Relaxed structures: In0.1875Ga0.8125Sb/In0.0625Al0.9375As0.1875Sb0.8125 on GaSb(001)

Each layer is strained to the substrate's lattice, and an alloy is one quasirandom cell.

Bulk In0.0625Al0.9375As0.1875Sb0.8125, strained in its (001) plane (In0.0625Al0.9375As0.1875Sb0.8125), relaxed in r2SCAN+rVV10:
{"group": "Pm", "cell": {"a": 8.639, "b": 8.639, "c": 12.148, "beta": 90.0}, "sites": [["Al", "1a", 0.0139, 0, 0.0701], ["Al", "1a", 0.0142, 0, 0.5668], ["Al", "1a", 0.4858, 0, 0.5673], ["Al", "1a", 0.4867, 0, 0.0695], ["Al", "1b", 0.0025, 0.5, 0.56], ["Al", "1b", 0.4849, 0.5, 0.068], ["Al", "1b", 0.4978, 0.5, 0.5603], ["Al", "2c", 0.2516, 0.2363, 0.804], ["Al", "2c", 0.2523, 0.2488, 0.3006], ["Al", "2c", 0.7475, 0.2477, 0.8152], ["Al", "2c", 0.7492, 0.246, 0.3162], ["As", "1a", 0.2507, 0, 0.1885], ["As", "1a", 0.251, 0, 0.6856], ["As", "1b", 0.2603, 0.5, 0.1943], ["In", "1b", 0.0127, 0.5, 0.0666], ["Sb", "1a", 0.7487, 0, 0.685], ["Sb", "1a", 0.7502, 0, 0.1864], ["Sb", "1b", 0.2501, 0.5, 0.6882], ["Sb", "1b", 0.7401, 0.5, 0.193], ["Sb", "1b", 0.7501, 0.5, 0.6877], ["Sb", "2c", 0.0055, 0.2377, 0.9336], ["Sb", "2c", 0.0071, 0.2477, 0.4349], ["Sb", "2c", 0.493, 0.2482, 0.94], ["Sb", "2c", 0.4939, 0.2463, 0.4368]]}

A superlattice of the two layers (22 Al, 5 As, 20 Ga, 6 In and 43 Sb atoms), relaxed in r2SCAN:
96
Lattice="8.6394 0 0 0 8.6394 0 0 0 37.0162" pbc="T T T"
In 0.03 0 0.812
Ga 4.292 0 0.769
Ga 0.034 4.32 0.803
Ga 4.299 4.32 0.8
Sb 6.467 4.32 2.314
Sb 2.275 0 2.442
Sb 6.369 0 2.384
Sb 2.184 4.32 2.369
Ga 2.219 2.178 3.927
Ga 6.423 2.177 3.887
Ga 2.219 6.462 3.927
Ga 6.423 6.463 3.887
Sb 8.631 2.158 5.331
Sb 8.631 6.481 5.331
Sb 4.33 2.173 5.533
Sb 4.33 6.466 5.533
Ga 4.323 0 7.08
In 8.636 0 7.071
Ga 4.323 4.32 7.077
In 8.636 4.32 7.07
Sb 2.245 0 8.719
Sb 6.393 0 8.721
Sb 2.26 4.32 8.701
Sb 6.379 4.32 8.701
Ga 2.21 2.172 10.244
Ga 6.426 2.173 10.235
Ga 2.21 6.467 10.244
Ga 6.426 6.467 10.235
Sb 8.631 2.241 11.696
Sb 8.631 6.398 11.696
Sb 4.326 2.151 11.842
Sb 4.326 6.488 11.842
In 8.619 0 13.344
Ga 8.627 4.32 13.326
Ga 4.331 0 13.392
Ga 4.328 4.32 13.351
Sb 2.165 4.32 14.853
Sb 6.469 4.32 14.904
Sb 2.232 0 14.965
Sb 6.4 0 15.028
Ga 2.188 2.191 16.426
Ga 2.188 6.449 16.426
Ga 6.444 2.197 16.507
Ga 6.444 6.443 16.507
Sb 0.035 2.245 17.944
Sb 0.035 6.394 17.944
Sb 4.274 2.178 18.053
Sb 4.274 6.462 18.053
In 0.084 0 19.584
Al 4.208 0 19.605
Al 0.125 4.32 19.586
Al 4.197 4.32 19.62
Sb 6.489 4.32 21.019
As 2.245 0 21.119
Sb 6.392 0 21.143
As 2.154 4.32 21.054
Al 2.176 2.167 22.421
Al 2.176 6.472 22.421
Al 6.474 2.205 22.616
Al 6.474 6.435 22.616
Sb 0.061 2.182 24.06
Sb 4.266 2.195 24.079
Sb 4.266 6.444 24.079
Sb 0.061 6.457 24.06
Al 0.02 0 25.577
Al 4.302 0 25.578
Al 0.124 4.32 25.665
Al 4.196 4.32 25.671
Sb 2.159 0 27.133
Sb 6.482 0 27.131
As 2.168 4.32 27.109
Sb 6.469 4.32 27.105
Al 2.172 2.277 28.545
Al 2.172 6.363 28.545
Al 6.461 2.177 28.685
Al 6.461 6.463 28.684
Sb 0.051 2.268 30.129
Sb 0.051 6.372 30.129
Sb 4.259 2.168 30.195
Sb 4.259 6.471 30.195
In 0.124 0 31.745
Al 4.183 0 31.763
Al 0.121 4.32 31.795
Al 4.207 4.32 31.754
As 2.186 4.32 33.216
Sb 6.464 4.32 33.193
As 2.255 0 33.32
Sb 6.398 0 33.264
Al 2.199 2.187 34.602
Al 2.199 6.452 34.602
Al 6.461 2.186 34.764
Al 6.461 6.453 34.764
Sb 0.052 2.244 36.182
Sb 0.052 6.396 36.182
Sb 4.285 2.176 36.271
Sb 4.285 6.463 36.271
